Relaxed point defects in MgIn2P4S12 (P2)

Each is one defect in a periodic cell, named by the atoms that it adds and removes. Nearby atoms may have rearranged, and its site needn't be the most stable one. Unless it was free, the lattice is the bulk crystal's, which may come from another functional.

One interstitial Mg atom (In6Mg4P12S36, charge +1, atomic moments summing to 0.7 μB), relaxed in r2SCAN+rVV10:
58
Lattice="8.0347 0 -6.5679 0 10.5349 0 10.1914 0 6.5662" pbc="T T T"
P 7.985 10.465 -5.452
S 9.019 1.548 -4.875
S 9.071 5.198 -4.937
S 8.966 8.73 -4.938
S 6.063 10.494 -4.888
S 5.084 1.508 -1.729
S 11.256 1.571 -1.724
S 2.045 3.487 -1.666
S 8.011 3.524 -1.714
S 14.263 3.505 -1.713
S 7.997 10.266 -1.679
S 14.086 10.469 -1.682
S 11.032 5.11 -1.628
S 4.936 5.185 -1.606
S 2.01 6.896 -1.63
S 8.121 6.864 -1.605
S 14.188 6.902 -1.628
S 5.074 8.687 -1.623
S 11.119 8.723 -1.625
P 9.06 5.145 -1.098
P 2.947 5.165 -1.091
P 15.17 5.188 -1.113
P 6.058 10.403 -1.114
P 12.177 10.381 -1.12
In 9.091 1.606 -0.005
In 18.201 3.246 -0.001
In 5.821 3.282 0.002
In 12.348 3.292 0.001
Mg 6.065 6.915 0.039
Mg 12.113 6.921 -0.036
Mg 18.201 6.935 0.001
Mg 9.089 8.636 0.004
In 2.98 8.852 -0.011
In 15.198 8.858 0
P 9.115 5.147 1.107
P 3.008 5.19 1.117
P 15.228 5.171 1.094
P 6.001 10.375 1.114
P 12.122 10.413 1.108
S 7.146 5.115 1.638
S 13.24 5.194 1.613
S 3.988 6.903 1.63
S 10.06 6.865 1.607
S 16.161 6.905 1.627
S 7.057 8.717 1.626
S 13.108 8.698 1.62
S 13.098 1.517 1.721
S 6.926 1.564 1.712
S 3.918 3.509 1.724
S 10.163 3.523 1.721
S 16.137 3.5 1.676
S 10.183 10.272 1.679
S 4.09 10.465 1.673
S 9.159 1.548 4.875
S 9.105 5.201 4.936
S 9.216 8.729 4.936
S 12.116 10.493 4.883
P 10.195 10.466 5.451

One interstitial In atom (In7Mg3P12S36, charge +1), relaxed in r2SCAN+rVV10:
58
Lattice="8.0347 0 -6.5679 0 10.5349 0 10.1914 0 6.5662" pbc="T T T"
Mg 8.039 6.97 -6.454
In 8.015 3.345 -6.315
P 7.992 10.479 -5.277
S 5.892 3.554 -4.799
S 9.17 5.307 -4.814
S 8.997 8.762 -4.798
S 6.057 10.47 -4.775
S 9.033 1.575 -4.735
S 11.162 1.575 -1.838
S 14.295 3.555 -1.777
S 8.068 3.651 -1.786
S 11.014 5.309 -1.765
S 11.201 8.763 -1.78
S 14.137 10.477 -1.79
S 7.974 0.125 -1.719
S 5.015 1.676 -1.662
S 14.274 6.939 -1.658
S 8.052 7.055 -1.748
S 4.97 5.315 -1.576
S 5.055 8.859 -1.585
S 1.903 0.019 -1.542
S 2.049 7.014 -1.506
S 2.136 3.584 -1.34
P 9.019 5.314 -1.256
P 12.201 10.479 -1.292
P 6.06 0.056 -1.114
P 15.206 5.203 -1.111
P 3.042 5.34 -0.942
In 12.179 3.343 -0.26
In 9.094 8.954 -0.199
Mg 12.152 6.972 -0.125
In 6.075 3.373 -0.003
Mg 6.075 7.076 0.002
In 15.192 8.913 -0.003
In 3.059 8.961 0.174
P 9.11 5.342 0.929
P 12.173 10.47 0.92
P 6.097 0.055 1.111
P 15.176 5.201 1.098
P 3.131 5.311 1.243
S 10.019 3.586 1.323
S 13.295 1.549 1.385
S 13.17 5.192 1.524
S 10.101 7.018 1.488
S 13.103 8.753 1.535
S 10.25 10.521 1.536
S 7.184 5.315 1.57
S 16.109 6.936 1.644
S 7.113 8.863 1.577
S 4.186 0.111 1.724
S 7.138 1.679 1.658
S 4.09 7.051 1.735
S 4.081 3.648 1.777
In 11.145 2.089 3.282
S 9.175 5.191 5.031
S 9.25 8.756 5.026
S 9.028 1.548 5.202
P 10.17 10.475 5.646

One interstitial In atom (In7Mg3P12S36, charge +3), loosely relaxed in r2SCAN+rVV10:
58
Lattice="8.0347 0 -6.5679 0 10.5349 0 10.1914 0 6.5662" pbc="T T T"
P 7.977 0.056 -5.431
S 9.089 5.35 -4.939
S 8.9 8.864 -4.903
S 8.932 1.686 -4.797
S 11.131 1.681 -1.759
S 7.964 0.119 -1.683
S 5.009 1.716 -1.695
S 8.076 3.642 -1.658
S 14.104 3.597 -1.652
S 14.081 0.007 -1.634
S 10.966 5.333 -1.599
S 4.967 5.36 -1.621
S 14.111 6.945 -1.631
S 2.018 7.083 -1.61
S 8.065 7.069 -1.63
S 5.049 8.901 -1.629
S 11.156 8.851 -1.639
P 12.079 0.046 -1.122
P 6.036 0.098 -1.109
P 8.967 5.321 -1.086
P 15.137 5.268 -1.088
P 3.005 5.358 -1.099
In 15.121 1.832 0.001
In 6.009 3.4 0.015
In 11.74 3.439 0.012
In 0.251 3.457 0.018
Mg 6.009 7.109 0.01
In 15.127 8.745 0.012
In 3.022 9.017 0.018
In 8.992 9.018 -0.011
Mg 12.029 7.039 0.052
P 12.047 0.02 1.1
P 5.988 0.094 1.12
P 3.053 5.329 1.113
P 15.105 5.272 1.115
P 9.011 5.367 1.126
S 16.164 0.017 1.647
S 13.048 1.744 1.638
S 7.048 5.369 1.646
S 3.956 7.079 1.647
S 9.995 7.092 1.63
S 6.974 8.899 1.645
S 4.059 0.114 1.689
S 10.154 0.136 1.672
S 7.014 1.711 1.711
S 16.143 3.596 1.666
S 3.949 3.656 1.696
S 13.159 5.272 1.652
S 16.137 6.946 1.658
S 13.061 8.86 1.651
S 9.929 3.694 1.767
S 12.281 3.681 4.842
S 12.054 0.138 4.904
S 9.16 1.74 4.937
S 9.149 8.859 4.935
S 9.056 5.267 4.95
P 10.163 0.021 5.483
Mg 10.186 7.048 6.545

One interstitial In atom (In7Mg3P12S36, charge -1), loosely relaxed in r2SCAN+rVV10:
58
Lattice="8.0347 0 -6.5679 0 10.5349 0 10.1914 0 6.5662" pbc="T T T"
P 8.028 0.014 -5.468
S 9.041 5.368 -5.088
S 8.977 8.796 -4.994
S 6.122 0.07 -4.853
S 9.081 1.619 -4.891
S 8.322 3.909 -2.19
S 4.839 1.249 -1.872
S 11.193 1.693 -1.651
S 14.271 3.636 -1.723
S 4.915 5.269 -1.746
S 7.945 10.445 -1.651
S 14.096 0.06 -1.574
S 11.25 5.399 -1.612
S 8.235 7.073 -1.594
S 14.254 7.05 -1.603
S 5.166 8.583 -1.577
S 11.179 8.88 -1.565
P 9.236 5.33 -1.231
P 2.99 5.242 -1.148
P 15.204 5.304 -1.127
P 5.982 10.4 -1.075
P 12.179 0.037 -1.042
In 5.912 3.147 -0.094
In 3.03 8.852 -0.097
In 0.06 3.361 0.002
In 12.303 3.439 -0.028
Mg 6.101 6.792 -0.018
Mg 12.228 7.088 0.02
In 8.703 2.093 0.103
In 9.066 8.889 0.11
In 15.216 8.992 0.075
P 9.241 5.325 1.04
P 3.009 5.207 1.067
P 15.287 5.282 1.079
P 12.145 0.06 1.174
P 5.985 10.355 1.233
S 16.174 3.586 1.626
S 7.333 5.239 1.633
S 13.325 5.32 1.616
S 4.002 6.913 1.568
S 16.238 7.01 1.605
S 10.21 7.067 1.584
S 6.956 8.571 1.617
S 10.205 0.065 1.742
S 13.179 1.686 1.715
S 3.792 3.548 1.741
S 13.137 8.871 1.703
S 4.03 10.393 1.676
S 10.414 3.856 1.795
S 6.93 1.229 2.213
S 12.117 0.05 4.872
S 9.18 1.675 4.905
S 12.241 3.568 4.856
S 9.119 5.299 4.889
S 12.178 6.971 4.881
S 9.173 8.866 4.916
P 10.2 0.032 5.444
Mg 10.171 7.058 6.463

One interstitial In atom (In7Mg3P12S36, charge -3), loosely relaxed in r2SCAN+rVV10:
58
Lattice="8.0347 0 -6.5679 0 10.5349 0 10.1914 0 6.5662" pbc="T T T"
Mg 8 6.818 -6.48
In 7.901 3.32 -6.331
P 8.069 10.461 -5.453
S 8.952 8.66 -4.974
S 6.127 0.021 -4.934
S 9.174 1.392 -4.757
S 9.306 5.424 -4.73
S 11.296 1.66 -1.963
S 7.996 3.877 -1.927
S 11.201 8.912 -1.758
S 14.173 0.072 -1.722
S 5.096 1.679 -1.684
S 14.159 3.644 -1.665
S 11.029 5.395 -1.677
S 8.055 0.183 -1.618
S 8.131 7.124 -1.591
S 13.998 7.053 -1.56
S 5.179 8.86 -1.604
S 5.084 5.477 -1.535
S 2.008 6.834 -1.548
S 2.565 3.403 -1.283
P 12.224 0.059 -1.237
P 6.123 0.071 -1.081
P 15.006 5.34 -1.056
P 9.066 5.364 -1.07
P 3.159 5.235 -0.94
In 12.028 3.393 -0.136
In 6.165 3.457 -0.059
In 15.214 8.935 -0.068
Mg 11.963 7.16 0.004
In 3.03 8.88 0.007
In 9.16 9.095 -0.029
Mg 6.234 7.083 0.115
S 9.67 2.951 0.692
P 12.167 0.108 1.01
P 6.002 0.06 1.137
P 9.292 5.075 1.137
P 14.987 5.28 1.178
P 3.187 5.375 1.252
S 10.001 7.366 1.439
S 13.243 1.722 1.523
S 13.158 8.923 1.542
S 4.048 0.12 1.577
S 7.234 5.198 1.568
S 12.961 5.413 1.578
S 16.051 6.983 1.641
S 4.172 7.144 1.648
S 10.304 0.162 1.681
S 6.948 1.712 1.74
S 7.065 8.947 1.689
S 4.194 3.765 1.833
S 15.724 3.661 1.957
In 10.644 3.515 3.278
S 9.088 1.363 4.752
S 8.852 5.519 4.842
S 12.139 10.468 4.857
S 9.299 8.622 4.993
P 10.204 10.425 5.431

One interstitial In atom (In7Mg3P12S36, charge +2, atomic moments summing to 0.7 μB), relaxed in r2SCAN+rVV10:
58
Lattice="8.0347 0 -6.5679 0 10.5349 0 10.1914 0 6.5662" pbc="T T T"
P 7.995 0.042 -5.438
S 9.089 5.343 -4.946
S 8.95 8.854 -4.925
S 8.954 1.68 -4.815
S 6.009 3.69 -4.834
S 6.04 10.49 -4.848
S 7.957 0.117 -1.682
S 4.998 1.704 -1.686
S 11.107 1.672 -1.743
S 8.077 3.632 -1.65
S 14.039 3.693 -1.712
S 14.018 10.485 -1.699
S 10.962 5.337 -1.594
S 4.962 5.356 -1.618
S 8.041 7.05 -1.625
S 14.123 7.003 -1.609
S 2.017 7.067 -1.614
S 11.109 8.843 -1.624
S 5.059 8.887 -1.626
P 12.063 0.033 -1.114
P 6.036 0.09 -1.107
P 2.995 5.345 -1.102
P 8.968 5.314 -1.08
P 15.109 5.294 -1.093
In 15.125 1.845 -0.001
In 0.201 3.446 0.01
In 6.007 3.393 0.014
In 11.807 3.434 0.013
Mg 6.008 7.096 0.014
In 15.123 8.818 0.015
In 3.029 9.01 0.02
In 8.99 9.006 -0.013
Mg 12.039 7.053 0.053
P 12.015 0.029 1.118
P 5.986 0.091 1.123
P 3.048 5.321 1.107
P 9.023 5.347 1.13
P 15.133 5.295 1.119
S 13.173 5.285 1.65
S 7.055 5.354 1.643
S 16.125 7.003 1.634
S 3.97 7.06 1.645
S 9.998 7.069 1.638
S 6.964 8.89 1.643
S 4.062 0.12 1.691
S 10.109 0.102 1.671
S 7.022 1.704 1.708
S 12.96 1.735 1.719
S 3.945 3.645 1.686
S 9.944 3.675 1.75
S 13.042 8.873 1.662
S 12.269 3.67 4.85
S 12.1 0.107 4.907
S 9.257 1.743 4.853
S 9.037 5.283 4.946
S 9.166 8.878 4.928
P 10.195 0.035 5.464
Mg 10.171 7.058 6.541

One interstitial In atom (In7Mg3P12S36, charge -2, atomic moments summing to 0.7 μB), relaxed in r2SCAN+rVV10:
58
Lattice="8.0347 0 -6.5679 0 10.5349 0 10.1914 0 6.5662" pbc="T T T"
P 8.018 0.038 -5.468
S 9.052 5.386 -5.069
S 8.983 8.83 -4.977
S 6.11 0.089 -4.861
S 9.07 1.647 -4.903
S 8.297 3.898 -2.173
S 4.839 1.275 -1.868
S 14.395 3.678 -1.858
S 11.111 1.532 -1.74
S 4.923 5.271 -1.723
S 11.185 5.438 -1.66
S 7.942 10.479 -1.658
S 8.154 7.061 -1.602
S 14.262 7.055 -1.608
S 5.154 8.615 -1.574
S 11.211 8.768 -1.565
S 14.076 0.05 -1.547
P 9.209 5.338 -1.222
P 15.243 5.314 -1.166
P 2.999 5.251 -1.131
P 5.986 10.429 -1.075
P 12.142 10.506 -1.049
In 5.978 3.155 -0.069
In 12.343 3.359 -0.077
In 3.034 8.879 -0.083
In 0.036 3.397 -0.015
Mg 6.085 6.817 -0.017
Mg 12.219 7.007 0.026
In 9.072 8.865 0.045
In 8.799 2.097 0.144
In 15.192 8.972 0.09
P 3.015 5.226 1.083
P 9.214 5.328 1.061
P 15.285 5.3 1.052
P 5.998 10.375 1.235
P 12.138 10.526 1.184
S 16.174 3.598 1.6
S 7.289 5.291 1.629
S 13.359 5.355 1.644
S 4.002 6.938 1.578
S 16.27 7.018 1.593
S 10.173 7.078 1.572
S 6.957 8.592 1.6
S 13.115 8.772 1.684
S 4.041 10.419 1.678
S 10.185 10.529 1.735
S 13.156 1.558 1.809
S 3.81 3.572 1.751
S 10.351 3.901 1.875
S 6.946 1.236 2.23
S 12.115 0.053 4.875
S 9.181 1.681 4.892
S 12.253 3.576 4.873
S 9.184 5.374 4.914
S 12.197 6.985 4.894
S 9.176 8.877 4.93
P 10.197 0.043 5.446
Mg 10.194 7.09 6.488

One interstitial P atom (In6Mg3P13S36, charge +1), loosely relaxed in r2SCAN+rVV10:
58
Lattice="8.0347 0 -6.5679 0 10.5349 0 10.1914 0 6.5662" pbc="T T T"
Mg 8.065 7.01 -6.493
P 8.044 10.523 -5.44
S 9.032 1.633 -4.865
S 9.114 5.256 -4.906
S 5.98 6.991 -4.874
S 9.075 8.824 -4.931
S 6.123 10.49 -4.863
S 6.011 3.578 -4.804
S 11.086 1.246 -2.037
S 14.186 10.412 -1.814
S 8.019 0.065 -1.744
S 5.064 1.669 -1.692
S 2.062 3.581 -1.653
S 7.958 3.688 -1.689
S 5.112 8.845 -1.655
S 14.23 3.541 -1.594
S 4.941 5.289 -1.61
S 2.016 6.993 -1.603
S 8.082 6.964 -1.639
S 11.254 8.593 -1.616
S 10.987 5.146 -1.528
S 14.186 6.927 -1.532
P 12.282 10.328 -1.267
P 6.093 0.05 -1.14
P 2.975 5.261 -1.08
P 9.023 5.24 -1.019
P 15.166 5.22 -1.008
In 9.054 8.876 -0.177
P 10.298 2.12 -0.117
In 3.043 8.983 -0.051
In 0.026 3.329 0.011
Mg 12.099 6.865 0.038
Mg 6.022 7.053 -0.012
In 15.243 8.875 0.015
In 5.998 3.393 0.051
In 12.48 3.316 0.286
P 12.355 0.002 0.975
P 6.088 0.052 1.081
P 3.05 5.274 1.124
P 15.264 5.229 1.196
P 9.017 5.342 1.21
S 10.312 0.445 1.282
S 4.164 0.052 1.642
S 13.552 1.431 1.65
S 3.983 7.029 1.617
S 10.035 7.11 1.586
S 13.03 8.751 1.63
S 7.105 8.876 1.577
S 7.106 1.68 1.674
S 3.982 3.611 1.718
S 13.266 5.256 1.749
S 7.028 5.399 1.651
S 9.94 3.843 2.086
S 12.115 0.063 4.85
S 9.145 1.613 4.925
S 9.093 5.279 5.04
S 9.263 8.784 4.96
P 10.21 0.006 5.469

One interstitial P atom (In6Mg3P13S36, charge +3), loosely relaxed in r2SCAN+rVV10:
58
Lattice="8.0347 0 -6.5679 0 10.5349 0 10.1914 0 6.5662" pbc="T T T"
Mg 8.008 7.088 -6.503
P 8.057 0.068 -5.469
S 6.127 0.079 -4.934
S 9.068 1.707 -4.872
S 9.032 5.405 -4.861
S 9.061 8.892 -4.939
S 5.949 3.632 -4.805
S 5.229 1.503 -2.085
S 14.4 3.609 -1.764
S 8.093 10.427 -1.784
S 14.108 0.097 -1.695
S 11.217 1.705 -1.705
S 8.147 6.913 -1.623
S 2.04 6.953 -1.641
S 14.265 7.017 -1.627
S 5.154 8.685 -1.616
S 11.232 8.829 -1.635
S 2.121 3.536 -1.467
S 4.976 5.08 -1.455
S 11.118 5.289 -1.537
S 8.16 3.541 -1.427
P 6.155 10.431 -1.274
P 12.197 0.034 -1.117
P 15.244 5.303 -1.097
P 3.029 5.311 -1.009
P 9.173 5.289 -0.985
In 4.213 2.586 -0.108
In 12.496 3.317 -0.116
In 3.01 8.936 -0.064
Mg 6.078 6.875 0.047
Mg 12.234 7.042 0.022
In 9.184 8.853 -0.007
In 15.231 9.003 -0.047
P 8.844 2.16 0.149
In 18.088 3.356 0.082
P 6.169 0.101 0.94
P 12.154 0.022 1.115
P 15.234 5.293 1.122
P 2.957 5.429 1.217
P 9.012 5.362 1.204
S 6.935 1.986 1.395
S 4.22 0.319 1.474
S 9.908 3.494 1.574
S 13.231 5.245 1.59
S 4.011 7.135 1.645
S 13.173 8.857 1.623
S 7.048 8.951 1.621
S 13.117 1.673 1.731
S 10.172 6.948 1.709
S 16.12 7.047 1.655
S 10.223 10.455 1.721
S 7.135 5.374 1.779
S 3.935 3.841 2.008
S 9.232 1.676 4.849
S 12.19 0.069 4.863
S 9.285 8.848 4.934
S 9.196 5.315 4.998
P 10.251 0.058 5.439

One interstitial P atom (In6Mg3P13S36, charge +5), loosely relaxed in r2SCAN+rVV10:
58
Lattice="8.0347 0 -6.5679 0 10.5349 0 10.1914 0 6.5662" pbc="T T T"
Mg 8.029 7.105 -6.494
P 8.075 0.1 -5.432
S 6.172 0.189 -4.85
S 9.091 1.803 -4.895
S 9.105 5.369 -4.926
S 9.054 8.933 -4.856
S 14.428 3.676 -1.887
S 5.194 1.88 -1.695
S 2.033 3.704 -1.663
S 11.089 5.247 -1.686
S 4.97 5.369 -1.733
S 14.301 7.103 -1.681
S 5.42 8.966 -1.728
S 2.107 0.077 -1.574
S 14.107 0.107 -1.631
S 11.226 1.714 -1.634
S 8.022 3.65 -1.642
S 8.155 7.038 -1.604
S 2.018 7.06 -1.617
S 11.144 8.864 -1.601
S 8.254 0.557 -1.29
P 15.247 5.375 -1.176
P 12.186 0.025 -1.062
P 6.086 0.213 -1.131
P 3.097 5.383 -1.12
P 9.199 5.361 -1.1
In 12.726 3.178 -0.121
Mg 12.261 6.992 -0.118
In 3.184 2.029 -0.009
P 8.308 2.348 -0.031
In 18.043 3.514 0.02
Mg 6.066 6.891 -0.043
In 3.031 8.787 0.039
In 15.24 9.035 0.061
In 9.288 8.733 0.214
P 15.221 5.308 1.05
P 6.113 0.048 1.061
P 8.987 5.24 1.077
P 3.037 5.324 1.103
P 12.156 10.515 1.17
S 9.794 3.226 1.259
S 13.21 5.227 1.484
S 7.023 1.893 1.603
S 4.082 7.024 1.643
S 16.129 7.042 1.645
S 13.129 8.781 1.636
S 7.045 8.884 1.634
S 4.199 0.104 1.676
S 16.093 3.624 1.678
S 4.058 3.715 1.719
S 7.113 5.254 1.654
S 10.24 6.693 1.729
S 13.126 1.616 1.823
S 10.227 10.484 1.785
S 9.324 1.733 4.831
S 9.198 5.407 4.934
S 9.318 8.924 4.976
P 10.277 0.111 5.489

One interstitial P atom (In6Mg3P13S36, charge -1), loosely relaxed in r2SCAN+rVV10:
58
Lattice="8.0347 0 -6.5679 0 10.5349 0 10.1914 0 6.5662" pbc="T T T"
In 7.979 3.395 -6.505
Mg 8.082 7.041 -6.522
P 8.066 0.07 -5.476
S 9.055 8.882 -4.953
S 6.141 0.141 -4.935
S 9.125 1.671 -4.919
S 9.185 5.349 -4.877
S 6.188 7.074 -4.894
S 6.126 3.632 -4.767
S 11.294 1.487 -1.864
S 7.989 0.24 -1.743
S 5.017 1.727 -1.705
S 8.058 3.721 -1.675
S 11.249 8.714 -1.668
S 5.137 8.894 -1.685
S 14.196 10.427 -1.691
S 4.962 5.332 -1.623
S 11.002 5.308 -1.618
S 2.035 6.998 -1.611
S 8.082 7.036 -1.62
S 2.091 3.574 -1.533
S 14.313 3.57 -1.483
S 14.158 6.925 -1.39
P 6.062 0.119 -1.151
P 12.268 10.426 -1.167
P 3.003 5.278 -1.056
P 9.07 5.315 -1.028
P 15.16 5.256 -0.771
In 9.097 9.101 -0.24
In 12.213 3.173 -0.085
In 3.042 8.997 -0.066
In 6.067 3.419 -0.005
Mg 6.074 7.094 -0.001
Mg 12.018 6.934 0.142
In 15.266 8.88 0.104
S 9.997 2.739 1.035
P 6.005 0.09 1.076
P 3.099 5.337 1.145
P 12.218 10.432 1.079
P 9.068 5.581 1.198
P 15.236 5.316 1.432
S 7.058 8.943 1.536
S 4.082 0.092 1.611
S 13.312 1.479 1.613
S 4.041 7.103 1.588
S 9.869 7.407 1.555
S 13.181 8.703 1.644
S 6.997 1.709 1.702
S 4.083 3.709 1.743
S 7.096 5.36 1.662
S 10.311 10.36 1.672
S 12.305 5 1.789
P 10.358 4.268 2.344
S 12.151 0.051 4.825
S 9.233 1.669 4.846
S 9.266 8.828 4.958
S 9.05 5.33 5.099
P 10.236 0.042 5.429

One interstitial P atom (In6Mg3P13S36, charge -3), loosely relaxed in r2SCAN+rVV10:
58
Lattice="8.0347 0 -6.5679 0 10.5349 0 10.1914 0 6.5662" pbc="T T T"
P 8.038 0.06 -5.414
S 9.179 5.329 -4.979
S 9.073 1.684 -4.873
S 6.127 7.018 -4.94
S 9.091 8.884 -4.932
S 6.113 0.078 -4.847
S 8.103 3.677 -1.98
S 14.582 3.747 -2.002
S 5.012 1.526 -1.906
S 7.932 10.433 -1.867
S 10.999 5.314 -1.787
S 4.975 8.731 -1.79
S 10.869 1.299 -1.688
S 4.951 5.231 -1.72
S 8.072 7.001 -1.736
S 2.072 7.028 -1.627
S 14.269 7.056 -1.59
S 11.246 8.605 -1.589
S 13.993 0.052 -1.4
P 9.066 5.25 -1.252
P 15.307 5.336 -1.17
P 6.004 10.438 -1.22
P 2.992 5.272 -1.148
P 12.025 10.411 -0.992
In 6.023 3.281 -0.208
Mg 6.045 7.026 -0.191
In 12.334 3.162 -0.088
In 9.078 8.887 -0.132
In 0.026 3.43 0.003
Mg 12.148 6.793 -0.027
Mg 0.08 7.121 0.028
In 3.126 9.072 -0.007
In 15.128 8.915 0.161
P 7.697 1.681 0.822
P 9.044 5.198 0.976
P 6.224 0.113 1.079
P 3.112 5.266 1.056
P 15.287 5.312 1.062
P 12.057 10.359 1.251
S 7.058 5.36 1.416
S 6.998 8.754 1.446
S 10.051 6.903 1.492
S 4.064 7.007 1.543
S 4.223 0.165 1.568
S 4.008 3.587 1.616
S 16.201 3.62 1.621
S 13.019 8.565 1.644
S 9.883 3.584 1.699
S 13.401 5.377 1.717
S 10.115 10.306 1.776
S 13.096 1.3 1.994
S 6.925 1.267 2.783
S 12.1 0.071 4.901
S 12.241 3.611 4.854
S 9.178 1.701 4.968
S 9.283 5.463 4.999
S 9.186 8.888 5.025
P 10.198 0.063 5.508

One interstitial P atom (In6Mg3P13S36, charge +2, atomic moments summing to 0.5 μB), relaxed in r2SCAN+rVV10:
58
Lattice="8.0347 0 -6.5679 0 10.5349 0 10.1914 0 6.5662" pbc="T T T"
P 8.029 0.034 -5.475
S 9.019 8.838 -4.956
S 6.094 0.073 -4.923
S 9.055 1.646 -4.881
S 6.014 3.636 -4.854
S 9.131 5.272 -4.931
S 6.037 7.055 -4.936
S 5.128 1.601 -1.756
S 7.991 10.342 -1.835
S 14.087 0.117 -1.704
S 2.095 3.561 -1.657
S 8.112 6.84 -1.66
S 11.207 8.818 -1.653
S 8.181 3.5 -1.622
S 14.262 3.623 -1.633
S 4.999 5.244 -1.604
S 11.105 5.232 -1.583
S 2.076 6.972 -1.624
S 14.223 7.03 -1.591
S 5.084 8.76 -1.64
S 11.11 1.675 -1.505
P 6.084 10.482 -1.17
P 3.007 5.231 -1.085
P 9.139 5.18 -1.052
P 15.203 5.299 -1.069
P 12.217 10.493 -1.087
In 9.045 8.737 -0.108
P 9.409 1.605 0.021
In 0.023 3.35 -0.001
In 5.949 3.333 0.003
Mg 0.039 7.028 -0.004
Mg 6.042 6.966 0.028
Mg 12.194 7.021 0.009
In 3.023 8.96 -0.017
In 15.26 8.963 -0.016
In 12.362 3.501 0.134
P 12.229 0.033 1.124
P 3.068 5.263 1.121
P 15.299 5.307 1.137
P 6.07 10.509 1.064
P 9.165 5.267 1.158
S 10.18 0.062 1.53
S 4.164 0.075 1.645
S 4.017 7.007 1.624
S 10.116 7.036 1.595
S 7.064 8.796 1.611
S 7.094 1.626 1.663
S 4.015 3.605 1.73
S 7.195 5.239 1.656
S 13.319 5.366 1.697
S 13.108 8.833 1.677
S 13.18 1.652 1.763
S 10.239 3.727 1.855
S 12.145 0.04 4.849
S 9.196 1.66 4.861
S 9.126 5.304 4.947
S 9.244 8.84 4.909
P 10.228 0.039 5.431

One interstitial P atom (In6Mg3P13S36, charge +4, atomic moments summing to 0.6 μB), loosely relaxed in r2SCAN+rVV10:
58
Lattice="8.0347 0 -6.5679 0 10.5349 0 10.1914 0 6.5662" pbc="T T T"
Mg 8.04 7.093 -6.509
P 8.08 0.064 -5.416
S 9.11 1.764 -4.887
S 9.129 5.356 -4.932
S 9.063 8.884 -4.89
S 6.181 0.169 -4.83
S 14.4 3.704 -1.865
S 4.958 5.289 -1.765
S 11.229 1.709 -1.688
S 2.026 3.644 -1.656
S 8.262 3.744 -1.747
S 11.23 5.379 -1.657
S 8.22 7.105 -1.651
S 14.318 7.115 -1.656
S 2.064 0.063 -1.583
S 14.167 0.122 -1.617
S 8.082 0.307 -1.564
S 2.011 7.002 -1.633
S 5.205 8.932 -1.634
S 11.24 8.877 -1.619
S 5.26 1.865 -1.536
P 9.288 5.44 -1.181
P 6.143 0.126 -1.057
P 12.229 0.068 -1.092
P 3.087 5.324 -1.131
P 15.24 5.379 -1.142
In 12.579 3.269 -0.174
Mg 6.045 6.907 -0.196
In 9.164 9.073 -0.066
In 3.209 1.945 0.011
In 18.055 3.498 0.034
Mg 12.277 7.104 -0.038
In 3.076 8.744 -0.003
In 15.258 9.043 0.071
P 7.829 3.001 0.309
P 9.194 5.306 1.028
P 12.164 0.047 1.143
P 3.062 5.283 1.091
P 15.221 5.317 1.077
P 6.124 10.466 1.177
S 9.77 3.33 1.342
S 7.158 4.904 1.311
S 13.212 5.268 1.515
S 4.126 6.951 1.622
S 7.08 8.705 1.564
S 16.105 3.631 1.697
S 4.056 3.659 1.737
S 16.158 7.044 1.651
S 13.166 8.865 1.657
S 4.148 10.499 1.683
S 10.231 10.53 1.729
S 13.126 1.701 1.766
S 10.103 6.868 1.785
S 7.065 1.488 2.092
S 9.279 1.722 4.876
S 9.186 5.382 4.944
S 9.313 8.913 4.968
P 10.257 0.101 5.499

One interstitial P atom (In6Mg3P13S36, charge -2, atomic moments summing to 0.7 μB), loosely relaxed in r2SCAN+rVV10:
58
Lattice="8.0347 0 -6.5679 0 10.5349 0 10.1914 0 6.5662" pbc="T T T"
In 8.059 3.383 -6.542
P 8.057 0.023 -5.443
S 9.166 5.308 -4.986
S 9.09 8.839 -4.972
S 6.138 0.043 -4.861
S 9.086 1.644 -4.88
S 6.093 6.989 -4.927
S 5.002 1.471 -1.956
S 8.161 3.669 -1.954
S 7.955 10.43 -1.867
S 14.332 3.679 -1.769
S 5.026 8.685 -1.778
S 11.048 1.46 -1.683
S 4.954 5.223 -1.716
S 11.058 5.303 -1.714
S 2.057 6.997 -1.651
S 8.116 6.995 -1.717
S 14.254 7.035 -1.57
S 11.215 8.7 -1.604
S 14.059 10.53 -1.462
P 9.089 5.25 -1.222
P 2.983 5.25 -1.151
P 6.022 10.417 -1.229
P 15.221 5.289 -1.107
P 12.105 10.454 -1.022
In 5.954 3.244 -0.26
Mg 6.074 6.996 -0.139
In 9.071 8.919 -0.098
In 12.146 3.264 -0.016
Mg 12.149 6.903 -0.004
Mg 0.055 7.06 -0.013
In 3.13 9.04 -0.046
In 15.178 8.899 0.141
P 7.66 1.708 0.796
P 9.073 5.237 1.003
P 6.218 0.123 1.08
P 3.106 5.253 1.052
P 15.26 5.278 1.101
P 12.079 10.441 1.204
S 4.209 0.149 1.534
S 7.104 5.323 1.487
S 4.057 6.992 1.545
S 10.068 6.954 1.52
S 7.016 8.774 1.474
S 4.012 3.581 1.62
S 9.983 3.627 1.712
S 16.181 3.596 1.658
S 13.328 5.317 1.676
S 13.063 8.681 1.674
S 10.148 10.407 1.744
S 13.095 1.488 1.814
S 6.878 1.319 2.758
S 12.114 0.063 4.862
S 12.234 3.589 4.855
S 9.186 1.675 4.953
S 9.179 5.348 4.973
S 9.2 8.853 4.987
P 10.212 0.035 5.475
